Relaxed structures from a DFT study of the 180° domain wall on (11-20) in wurtzite CuI

They can include metastable forms and reference structures, such as a clean host or a free molecule. Learned potentials proposed many of the starting structures, and made any amorphous part.

The unit cell (CuI), relaxed in r2SCAN+rVV10:
{"group": "P6_3mc", "cell": {"a": 4.084, "c": 7.121}, "sites": [["Cu", "2b", "1/3", "2/3", 0.0708], ["I", "2b", "1/3", "2/3", 0.4292]]}

The unit cell (CuI), relaxed in LDA:
{"group": "P6_3mc", "cell": {"a": 4.007, "c": 6.978}, "sites": [["Cu", "2b", "1/3", "2/3", 0.0703], ["I", "2b", "1/3", "2/3", 0.4297]]}

The unit cell (CuI), relaxed in HSE06:
{"group": "P6_3mc", "cell": {"a": 4.172, "c": 7.223}, "sites": [["Cu", "2b", "1/3", "2/3", 0.0694], ["I", "2b", "1/3", "2/3", 0.4306]]}

The unit cell (CuI), relaxed in r2SCAN:
{"group": "P6_3mc", "cell": {"a": 4.116, "c": 7.155}, "sites": [["Cu", "2b", "1/3", "2/3", 0.0702], ["I", "2b", "1/3", "2/3", 0.4298]]}

The unit cell (CuI), relaxed in PBEsol:
{"group": "P6_3mc", "cell": {"a": 4.062, "c": 7.064}, "sites": [["Cu", "2b", "1/3", "2/3", 0.0702], ["I", "2b", "1/3", "2/3", 0.4298]]}
